Relaxed point defects in SrLaTiN3 (C2/c)

Each is one defect in a periodic cell, named by the atoms that it adds and removes. Nearby atoms may have rearranged, and its site needn't be the most stable one. Unless it was free, the lattice is the bulk crystal's, which may come from another functional.

One N vacancy (La12N35Sr12Ti12, net moment 1 μB), relaxed in r2SCAN:
71
Lattice="-8.7367 -5.5197 -0.2666 -8.7367 5.5197 -0.2666 17.5319 0 -11.8591" pbc="T T T"
N 4.602 -0.947 -11.711
N 7.579 4.604 -11.671
N 10.547 -0.929 -11.561
La 1.404 -1.127 -11.419
La 7.127 -1.148 -11.21
La 13.009 -1.115 -11.053
N 7.01 -3.579 -10.702
N 9.926 1.933 -10.649
Sr 4.282 -3.223 -10.429
Ti -1.502 0.104 -10.415
Sr 7.299 2.336 -10.365
Sr 9.907 -3.186 -10.305
Ti 4.228 0.032 -10.183
Ti 10.149 0.119 -10.06
N -2.879 -0.835 -9.408
N 0.064 -0.003 -9.322
N 3.032 -1.001 -9.104
N 8.75 -0.803 -9.074
N 5.826 0.123 -9.124
N 11.695 0.035 -8.943
Ti -4.225 0.091 -8.361
Ti 1.637 0.099 -8.227
Sr 1.632 -3.198 -7.952
Ti 7.404 0.126 -8.026
Sr -1.322 2.294 -8.018
Sr 4.542 2.299 -7.792
N 1.87 1.918 -7.619
N 4.81 -3.623 -7.501
N 7.708 1.93 -7.425
La -1.246 -1.179 -7.216
La 1.621 4.337 -7.123
La 4.565 -1.207 -7.014
N -4.599 -0.946 -6.854
N 1.228 -0.911 -6.698
N 7.076 -0.939 -6.518
N -7.006 0.954 -5.896
N -1.186 0.957 -5.722
N 4.659 0.95 -5.53
La -4.483 1.187 -5.373
La -1.561 -4.318 -5.291
La 1.334 1.191 -5.225
N -7.641 -1.905 -4.978
N -4.72 3.604 -4.861
N -1.813 -1.919 -4.805
Sr -4.458 -2.3 -4.54
Sr -1.532 3.227 -4.458
Sr 1.371 -2.293 -4.362
Ti -7.361 -0.091 -4.392
Ti -1.538 -0.102 -4.225
Ti 4.287 -0.092 -4.029
N -11.654 0.004 -3.421
N -8.717 0.847 -3.368
N -5.809 -0.006 -3.277
N -2.899 0.823 -3.194
N 0.017 -0.023 -3.13
N 2.933 0.863 -3.023
Ti -10.074 -0.092 -2.348
Ti -4.256 -0.11 -2.179
Sr -7.157 -2.283 -2.021
Ti 1.563 -0.08 -2.019
Sr -4.257 3.21 -1.939
Sr -1.341 -2.286 -1.833
N -9.819 -1.903 -1.757
N -6.88 3.622 -1.699
N -4.006 -1.937 -1.596
La -12.937 1.181 -1.418
La -7.124 1.214 -1.183
La -1.312 1.204 -1.018
N -7.553 -4.54 -0.799
N -10.442 0.948 -0.843
N -4.578 0.92 -0.647
